Relaxed structures from a DFT study of B on Si's site at the Frank partial of interstitial type in Si (Fd-3m)

They can include metastable forms and reference structures, such as a clean host or a free molecule. Learned potentials proposed many of the starting structures, and made any amorphous part.

The defect in the dipole's cell (BSi623, charge +1), relaxed in r2SCAN:
624
Lattice="20.0514 -20.3168 -0.0005 20.2121 20.3168 -0.0013 0 0 15.3992" pbc="T T T"
Si 25.359 -12.384 0.022
Si 18.643 -9.77 0.017
Si 14.116 -9.173 0.003
Si 20.893 -9.013 0.039
Si 14.135 -6.779 0.042
Si 25.561 6.783 0.041
Si 18.797 9.02 0.039
Si 25.579 9.175 0.002
Si 21.046 9.768 0.017
Si 14.335 12.405 0.022
Si 25.375 -10.038 0.059
Si 27.663 -9.504 0.102
Si 27.661 -7.118 0.118
Si 20.921 -6.66 0.079
Si 29.929 -6.53 0.129
Si 23.201 -5.968 0.1
Si 16.368 -5.902 0.067
Si 23.245 -3.591 0.14
Si 16.382 -3.521 0.118
Si 11.799 -2.818 0.12
Si 18.66 -2.739 0.129
Si 21.035 2.75 0.128
Si 27.901 2.826 0.116
Si 23.313 3.53 0.117
Si 16.45 3.604 0.141
Si 23.327 5.91 0.067
Si 16.493 5.981 0.101
Si 9.773 6.566 0.132
Si 18.773 6.669 0.079
Si 12.04 7.147 0.119
Si 12.035 9.533 0.102
Si 14.323 10.059 0.06
Si 29.95 -4.124 0.172
Si 25.533 -2.88 0.166
Si 18.709 -0.366 0.192
Si 20.985 0.378 0.192
Si 14.163 2.896 0.168
Si 9.756 4.165 0.177
Si 25.526 -0.46 0.277
Si 14.174 0.473 0.279
Si 11.912 -0.297 0.424
Si 27.787 0.312 0.416
Si 8.298 -1.345 1.469
Si 33.687 1.167 1.506
Si 31.393 1.347 1.466
Si 6.011 -1.138 1.594
Si 33.723 -1.1 1.638
Si 19.711 -19.144 1.735
Si 35.834 -1.936 1.72
Si 5.952 1.126 1.661
Si 3.842 1.959 1.738
Si 37.765 1.973 1.701
Si 22.08 18.349 1.727
Si 19.931 19.16 1.74
Si 17.551 -16.002 1.826
Si 6.384 -4.774 1.838
Si 8.502 -3.643 1.837
Si 31.192 3.643 1.838
Si 33.319 4.748 1.808
Si 19.933 15.212 1.849
Si 22.128 16.008 1.83
Si 24.115 -16.057 1.869
Si 19.747 -15.208 1.85
Si 13.088 -13.234 1.856
Si 26.44 -13.244 1.946
Si 19.749 -12.876 1.895
Si 15.262 -12.244 1.882
Si 21.984 -12.143 1.919
Si 15.274 -9.885 1.923
Si 10.808 -9.585 1.891
Si 17.5 -9.023 1.945
Si 10.858 -7.202 1.889
Si 33.331 -4.716 1.889
Si 35.63 -4.24 1.866
Si 6.361 4.745 1.899
Si 28.841 7.2 1.882
Si 22.194 9.028 1.946
Si 28.888 9.581 1.889
Si 24.422 9.884 1.924
Si 17.703 12.159 1.915
Si 24.43 12.241 1.885
Si 19.941 12.882 1.895
Si 26.613 13.216 1.864
Si 13.255 13.271 1.943
Si 28.74 -10.429 2.03
Si 22.008 -9.807 1.961
Si 24.285 -9.177 1.986
Si 31.001 -7.477 2.039
Si 24.308 -6.813 2.022
Si 17.519 -6.66 1.988
Si 26.589 -6.191 2.047
Si 12.978 -6.039 1.97
Si 19.781 -5.882 2.007
Si 12.967 -3.6 2.035
Si 19.814 -3.518 2.049
Si 24.469 2.749 2.048
Si 19.882 3.528 2.049
Si 26.73 3.606 2.031
Si 19.914 5.892 2.008
Si 26.718 6.042 1.969
Si 13.106 6.211 2.048
Si 22.176 6.666 1.988
Si 15.387 6.828 2.022
Si 8.695 7.504 2.041
Si 15.409 9.193 1.987
Si 17.684 9.822 1.959
Si 10.957 10.455 2.03
Si 26.628 -3.784 2.082
Si 28.907 -3.133 2.133
Si 22.102 -2.786 2.068
Si 15.227 -2.739 2.05
Si 22.127 -0.409 2.123
Si 17.57 0.421 2.124
Si 17.594 2.798 2.068
Si 10.789 3.158 2.136
Si 13.069 3.802 2.083
Si 15.303 -0.342 2.176
Si 24.394 0.353 2.174
Si 28.817 -0.698 2.419
Si 10.875 0.717 2.424
Si 8.822 -0.073 3.332
Si 30.866 0.091 3.333
Si 5.031 -1.929 3.54
Si 34.634 1.925 3.504
Si 32.538 -1.572 3.565
Si 2.874 -1.158 3.642
Si 36.834 -1.143 3.649
Si 36.791 1.173 3.637
Si 7.149 1.596 3.582
Si 20.735 -18.344 3.667
Si 2.827 1.158 3.658
Si 34.506 4.218 3.742
Si 18.921 18.352 3.671
Si 20.825 -16.001 3.771
Si 23.044 -15.261 3.797
Si 16.461 -15.238 3.759
Si 16.427 -12.914 3.806
Si 23.075 -12.945 3.841
Si 18.639 -12.103 3.824
Si 11.959 -10.25 3.813
Si 9.709 -6.551 3.803
Si 5.18 -4.22 3.752
Si 9.728 -4.157 3.787
Si 32.258 -3.862 3.815
Si 7.44 3.884 3.821
Si 29.966 4.159 3.782
Si 29.987 6.549 3.801
Si 32.127 7.696 3.787
Si 27.741 10.24 3.815
Si 21.05 12.109 3.824
Si 27.786 12.606 3.794
Si 23.263 12.917 3.805
Si 16.617 12.959 3.839
Si 23.223 15.239 3.762
Si 16.643 15.273 3.793
Si 18.862 16.009 3.77
Si 25.356 -12.386 3.871
Si 25.372 -10.041 3.909
Si 18.647 -9.762 3.867
Si 14.117 -9.175 3.851
Si 20.896 -9.009 3.889
Si 14.135 -6.781 3.891
Si 20.922 -6.658 3.929
Si 23.201 -5.967 3.95
Si 16.369 -5.903 3.916
Si 23.327 5.91 3.916
Si 18.772 6.67 3.929
Si 25.562 6.783 3.891
Si 18.797 9.021 3.888
Si 25.579 9.175 3.852
Si 21.046 9.768 3.867
Si 14.322 10.06 3.909
Si 14.334 12.406 3.87
Si 27.66 -9.509 3.952
Si 27.656 -7.124 3.968
Si 29.924 -6.541 3.98
Si 29.94 -4.139 4.025
Si 23.246 -3.591 3.99
Si 16.382 -3.522 3.968
Si 25.532 -2.88 4.017
Si 11.799 -2.819 3.97
Si 18.66 -2.739 3.978
Si 18.711 -0.366 4.042
Si 20.987 0.378 4.042
Si 21.035 2.75 3.978
Si 27.894 2.826 3.968
Si 14.163 2.895 4.018
Si 23.314 3.53 3.967
Si 16.45 3.604 3.99
Si 9.755 4.165 4.027
Si 16.493 5.981 3.951
Si 9.773 6.566 3.981
Si 12.039 7.146 3.969
Si 12.035 9.532 3.952
Si 25.521 -0.459 4.128
Si 14.173 0.473 4.129
Si 11.912 -0.297 4.274
Si 27.781 0.31 4.273
Si 8.296 -1.345 5.318
Si 31.384 1.351 5.323
Si 6.008 -1.138 5.444
Si 33.671 1.158 5.446
Si 33.732 -1.109 5.496
Si 5.941 1.126 5.509
Si 19.733 -19.145 5.598
Si 35.841 -1.944 5.58
Si 3.827 1.958 5.587
Si 37.796 1.979 5.575
Si 22.081 18.348 5.577
Si 19.931 19.159 5.593
Si 24.112 -16.059 5.719
Si 17.556 -15.996 5.681
Si 19.752 -15.205 5.702
Si 13.083 -13.218 5.717
Si 19.751 -12.873 5.746
Si 15.263 -12.239 5.735
Si 10.813 -9.593 5.739
Si 10.86 -7.209 5.737
Si 6.382 -4.774 5.688
Si 33.331 -4.725 5.746
Si 35.629 -4.247 5.716
Si 8.501 -3.642 5.687
Si 31.188 3.649 5.686
Si 6.359 4.743 5.749
Si 33.31 4.77 5.682
Si 28.84 7.203 5.737
Si 28.888 9.582 5.741
Si 24.429 12.242 5.735
Si 19.941 12.881 5.745
Si 26.613 13.215 5.714
Si 19.935 15.212 5.7
Si 22.13 16.007 5.681
Si 26.439 -13.245 5.796
Si 21.986 -12.142 5.769
Si 15.274 -9.881 5.775
Si 22.009 -9.806 5.811
Si 24.285 -9.176 5.836
Si 17.501 -9.021 5.796
Si 17.519 -6.659 5.838
Si 12.979 -6.041 5.82
Si 26.718 6.043 5.82
Si 22.176 6.667 5.837
Si 22.193 9.028 5.795
Si 15.408 9.194 5.836
Si 17.685 9.819 5.811
Si 24.422 9.885 5.773
Si 17.705 12.154 5.768
Si 13.255 13.263 5.796
Si 28.738 -10.431 5.881
Si 30.999 -7.48 5.89
Si 24.308 -6.813 5.872
Si 26.589 -6.191 5.897
Si 19.781 -5.881 5.857
Si 26.626 -3.784 5.933
Si 12.968 -3.602 5.885
Si 19.814 -3.517 5.9
Si 22.102 -2.785 5.918
Si 15.227 -2.74 5.9
Si 24.468 2.749 5.899
Si 17.594 2.798 5.918
Si 19.882 3.529 5.899
Si 26.728 3.607 5.884
Si 13.069 3.802 5.933
Si 19.913 5.894 5.857
Si 13.105 6.211 5.897
Si 15.387 6.829 5.872
Si 8.693 7.503 5.891
Si 10.956 10.453 5.881
Si 28.906 -3.137 5.986
Si 22.128 -0.409 5.975
Si 15.303 -0.342 6.026
Si 17.57 0.421 5.974
Si 24.395 0.354 6.029
Si 10.79 3.158 5.986
Si 28.817 -0.701 6.274
Si 10.875 0.717 6.273
Si 8.821 -0.071 7.179
Si 30.866 0.089 7.191
Si 5.03 -1.929 7.391
Si 32.54 -1.573 7.42
Si 7.147 1.596 7.426
Si 34.631 1.923 7.434
Si 20.736 -18.344 7.536
Si 2.873 -1.158 7.493
Si 36.836 -1.142 7.507
Si 2.828 1.157 7.517
Si 36.791 1.174 7.493
Si 18.923 18.352 7.524
Si 20.825 -16.001 7.624
Si 23.044 -15.26 7.647
Si 16.462 -15.236 7.614
Si 5.18 -4.219 7.603
Si 9.729 -4.157 7.635
Si 29.967 4.157 7.637
Si 34.507 4.22 7.603
Si 27.786 12.606 7.644
Si 23.223 15.24 7.614
Si 16.643 15.273 7.645
Si 18.862 16.009 7.62
Si 16.427 -12.913 7.658
Si 23.075 -12.945 7.692
Si 25.357 -12.386 7.722
Si 18.64 -12.102 7.676
Si 11.959 -10.249 7.67
Si 18.648 -9.761 7.718
Si 14.117 -9.175 7.704
Si 20.896 -9.008 7.739
Si 14.136 -6.781 7.742
Si 9.709 -6.552 7.65
Si 32.26 -3.862 7.67
Si 7.44 3.884 7.67
Si 29.988 6.548 7.654
Si 25.562 6.784 7.741
Si 32.126 7.698 7.65
Si 18.796 9.022 7.74
Si 25.579 9.175 7.701
Si 21.046 9.768 7.717
Si 27.742 10.239 7.667
Si 21.05 12.109 7.674
Si 14.334 12.406 7.724
Si 23.263 12.918 7.655
Si 16.617 12.958 7.691
Si 25.373 -10.04 7.759
Si 27.66 -9.508 7.802
Si 27.657 -7.123 7.819
Si 20.923 -6.657 7.779
Si 29.925 -6.54 7.831
Si 23.202 -5.965 7.8
Si 16.369 -5.903 7.767
Si 23.247 -3.589 7.841
Si 16.382 -3.522 7.818
Si 11.799 -2.819 7.819
Si 18.66 -2.739 7.828
Si 21.035 2.75 7.828
Si 27.896 2.825 7.818
Si 23.313 3.53 7.817
Si 16.45 3.605 7.84
Si 23.327 5.91 7.766
Si 16.493 5.981 7.8
Si 9.773 6.566 7.831
Si 18.772 6.67 7.779
Si 12.039 7.146 7.819
Si 12.035 9.532 7.803
Si 14.322 10.06 7.76
Si 29.942 -4.138 7.878
Si 25.534 -2.877 7.869
Si 18.709 -0.366 7.891
Si 20.985 0.378 7.891
Si 14.163 2.896 7.867
Si 9.755 4.165 7.876
Si 25.528 -0.457 7.982
Si 14.173 0.473 7.978
Si 11.912 -0.297 8.123
Si 27.793 0.311 8.133
Si 8.298 -1.344 9.166
Si 31.4 1.339 9.185
Si 6.01 -1.138 9.293
Si 35.839 -1.938 9.437
Si 33.729 -1.105 9.354
Si 5.951 1.126 9.359
Si 33.686 1.165 9.39
Si 3.841 1.959 9.436
Si 37.767 1.977 9.445
Si 22.079 18.35 9.428
Si 19.929 19.16 9.447
Si 19.711 -19.144 9.46
Si 17.553 -15.998 9.537
Si 6.384 -4.773 9.537
Si 8.502 -3.642 9.535
Si 31.193 3.637 9.535
Si 33.317 4.754 9.548
Si 22.128 16.008 9.532
Si 24.115 -16.057 9.569
Si 19.749 -15.206 9.554
Si 13.087 -13.231 9.576
Si 26.44 -13.244 9.646
Si 19.75 -12.874 9.598
Si 15.263 -12.243 9.589
Si 21.985 -12.142 9.62
Si 15.274 -9.884 9.626
Si 10.809 -9.586 9.589
Si 17.5 -9.022 9.647
Si 10.858 -7.204 9.587
Si 33.332 -4.716 9.604
Si 35.632 -4.241 9.566
Si 6.361 4.745 9.599
Si 28.842 7.197 9.591
Si 22.194 9.028 9.645
Si 28.888 9.579 9.592
Si 24.422 9.884 9.623
Si 17.703 12.159 9.622
Si 24.43 12.241 9.584
Si 19.94 12.882 9.595
Si 26.613 13.216 9.563
Si 13.255 13.271 9.648
Si 19.934 15.213 9.551
Si 28.74 -10.429 9.731
Si 22.01 -9.806 9.661
Si 24.286 -9.174 9.686
Si 31.001 -7.478 9.741
Si 24.311 -6.81 9.722
Si 17.519 -6.66 9.688
Si 26.593 -6.186 9.747
Si 12.978 -6.039 9.669
Si 19.781 -5.882 9.707
Si 12.967 -3.601 9.735
Si 19.814 -3.518 9.749
Si 15.227 -2.739 9.749
Si 24.469 2.749 9.749
Si 19.882 3.529 9.749
Si 26.73 3.607 9.734
Si 19.914 5.893 9.707
Si 26.718 6.042 9.67
Si 13.106 6.211 9.747
Si 22.176 6.666 9.687
Si 15.387 6.829 9.722
Si 8.694 7.504 9.741
Si 15.408 9.193 9.687
Si 17.684 9.822 9.663
Si 10.957 10.455 9.731
Si 26.634 -3.777 9.784
Si 28.915 -3.124 9.839
Si 22.102 -2.785 9.768
Si 22.126 -0.409 9.824
Si 17.569 0.421 9.823
Si 17.594 2.798 9.768
Si 10.79 3.158 9.836
Si 13.069 3.802 9.783
Si 15.302 -0.342 9.876
Si 24.393 0.354 9.877
Si 28.853 -0.684 10.14
Si 10.876 0.717 10.123
Si 8.823 -0.074 11.03
Si 30.903 0.118 11.086
Si 5.033 -1.929 11.24
Si 32.569 -1.552 11.301
Si 2.877 -1.159 11.342
Si 7.152 1.596 11.278
Si 20.75 -18.343 11.377
Si 36.837 -1.136 11.364
Si 2.838 1.157 11.361
Si 36.737 1.18 11.359
Si 18.92 18.351 11.377
Si 20.828 -16 11.473
Si 16.443 -15.261 11.469
Si 23.046 -15.259 11.497
Si 16.421 -12.932 11.51
Si 23.077 -12.943 11.542
Si 18.633 -12.111 11.526
Si 11.956 -10.244 11.516
Si 9.708 -6.55 11.501
Si 5.181 -4.22 11.452
Si 9.728 -4.156 11.485
Si 32.272 -3.839 11.53
Si 34.531 1.828 11.484
Si 7.441 3.884 11.52
Si 29.982 4.136 11.494
Si 34.497 4.155 11.469
Si 29.99 6.533 11.507
Si 32.12 7.704 11.495
Si 27.741 10.241 11.515
Si 21.051 12.108 11.524
Si 27.786 12.607 11.494
Si 23.264 12.917 11.504
Si 16.615 12.968 11.545
Si 23.224 15.239 11.462
Si 16.637 15.286 11.502
Si 18.86 16.01 11.472
Si 25.359 -12.383 11.571
Si 25.375 -10.037 11.609
Si 18.645 -9.767 11.568
Si 14.116 -9.174 11.553
Si 20.894 -9.011 11.589
Si 14.135 -6.78 11.592
Si 20.922 -6.659 11.629
Si 23.202 -5.966 11.65
Si 16.368 -5.902 11.617
Si 23.327 5.91 11.616
Si 18.772 6.669 11.629
Si 25.561 6.783 11.591
Si 18.797 9.021 11.589
Si 25.579 9.175 11.551
Si 21.046 9.768 11.567
Si 14.323 10.06 11.609
Si 14.335 12.406 11.572
Si 27.662 -9.505 11.652
Si 27.661 -7.118 11.668
Si 29.929 -6.532 11.68
Si 29.952 -4.128 11.727
Si 23.247 -3.589 11.69
Si 16.382 -3.521 11.668
Si 25.534 -2.876 11.717
Si 11.799 -2.819 11.669
Si 18.66 -2.739 11.678
Si 18.709 -0.366 11.741
Si 20.985 0.378 11.741
Si 21.035 2.75 11.678
Si 27.899 2.827 11.667
Si 14.163 2.896 11.717
Si 23.314 3.53 11.667
Si 16.45 3.604 11.69
Si 9.756 4.165 11.726
Si 16.493 5.981 11.65
Si 9.773 6.566 11.681
Si 12.04 7.147 11.669
Si 12.036 9.533 11.652
Si 25.525 -0.455 11.828
Si 14.174 0.473 11.828
Si 11.913 -0.297 11.973
Si 27.786 0.32 11.971
Si 8.298 -1.345 13.017
Si 6.01 -1.138 13.143
B 33.683 1.124 13.148
Si 31.691 1.351 13.062
Si 33.746 -0.864 13.194
Si 5.951 1.126 13.209
Si 19.74 -19.149 13.299
Si 35.786 -1.896 13.28
Si 3.84 1.959 13.286
Si 37.801 1.96 13.276
Si 22.086 18.345 13.277
Si 19.939 19.156 13.294
Si 24.116 -16.056 13.419
Si 17.56 -16.013 13.381
Si 19.75 -15.207 13.402
Si 13.085 -13.203 13.42
Si 19.751 -12.876 13.446
Si 15.264 -12.235 13.436
Si 10.809 -9.586 13.439
Si 10.858 -7.203 13.437
Si 6.384 -4.774 13.387
Si 33.331 -4.723 13.447
Si 35.615 -4.207 13.414
Si 8.502 -3.642 13.386
Si 31.229 3.623 13.385
Si 6.362 4.745 13.449
Si 33.31 4.794 13.381
Si 28.84 7.2 13.435
Si 28.888 9.582 13.44
Si 24.43 12.242 13.434
Si 19.941 12.881 13.445
Si 26.613 13.216 13.413
Si 19.935 15.212 13.4
Si 22.131 16.005 13.381
Si 26.441 -13.244 13.495
Si 21.986 -12.142 13.469
Si 15.276 -9.878 13.475
Si 22.01 -9.806 13.511
Si 24.286 -9.174 13.536
Si 17.501 -9.02 13.496
Si 17.52 -6.658 13.538
Si 12.978 -6.039 13.519
Si 26.717 6.043 13.519
Si 22.176 6.666 13.537
Si 22.194 9.028 13.495
Si 15.409 9.193 13.536
Si 17.685 9.82 13.511
Si 24.422 9.884 13.473
Si 17.704 12.157 13.468
Si 13.256 13.266 13.496
Si 28.74 -10.428 13.58
Si 31.001 -7.476 13.59
Si 24.311 -6.81 13.571
Si 26.593 -6.185 13.596
Si 19.781 -5.881 13.557
Si 26.634 -3.777 13.632
Si 12.967 -3.6 13.584
Si 19.814 -3.517 13.599
Si 22.102 -2.785 13.617
Si 15.227 -2.739 13.599
Si 24.469 2.749 13.599
Si 17.594 2.798 13.618
Si 19.882 3.528 13.599
Si 26.73 3.607 13.582
Si 13.07 3.802 13.633
Si 19.914 5.892 13.557
Si 13.106 6.211 13.597
Si 15.387 6.829 13.572
Si 8.695 7.505 13.591
Si 10.957 10.456 13.58
Si 28.913 -3.117 13.682
Si 22.127 -0.408 13.674
Si 15.302 -0.342 13.726
Si 17.569 0.421 13.674
Si 24.394 0.354 13.726
Si 10.79 3.158 13.686
Si 28.837 -0.674 13.958
Si 10.876 0.717 13.973
Si 8.823 -0.073 14.881
Si 30.885 0.121 14.857
Si 34.527 1.82 14.852
Si 5.033 -1.929 15.09
Si 32.556 -1.545 15.083
Si 7.152 1.596 15.128
Si 20.752 -18.343 15.226
Si 2.877 -1.159 15.192
Si 36.839 -1.135 15.193
Si 2.84 1.157 15.213
Si 36.724 1.181 15.166
Si 18.921 18.351 15.22
Si 20.829 -16 15.322
Si 16.438 -15.269 15.303
Si 23.046 -15.259 15.347
Si 5.181 -4.22 15.302
Si 9.728 -4.156 15.335
Si 29.983 4.145 15.322
Si 34.498 4.126 15.267
Si 29.989 6.539 15.348
Si 32.119 7.709 15.344
Si 27.786 12.607 15.343
Si 23.224 15.239 15.313
Si 16.635 15.287 15.335
Si 18.859 16.01 15.318
Si 16.418 -12.938 15.353
Si 23.077 -12.943 15.391
Si 18.631 -12.115 15.373
Si 11.956 -10.241 15.368
Si 9.709 -6.55 15.351
Si 32.269 -3.834 15.355
Si 7.441 3.884 15.37
Si 27.74 10.241 15.364
Si 21.051 12.108 15.374
Si 23.264 12.917 15.355
Si 16.614 12.968 15.386
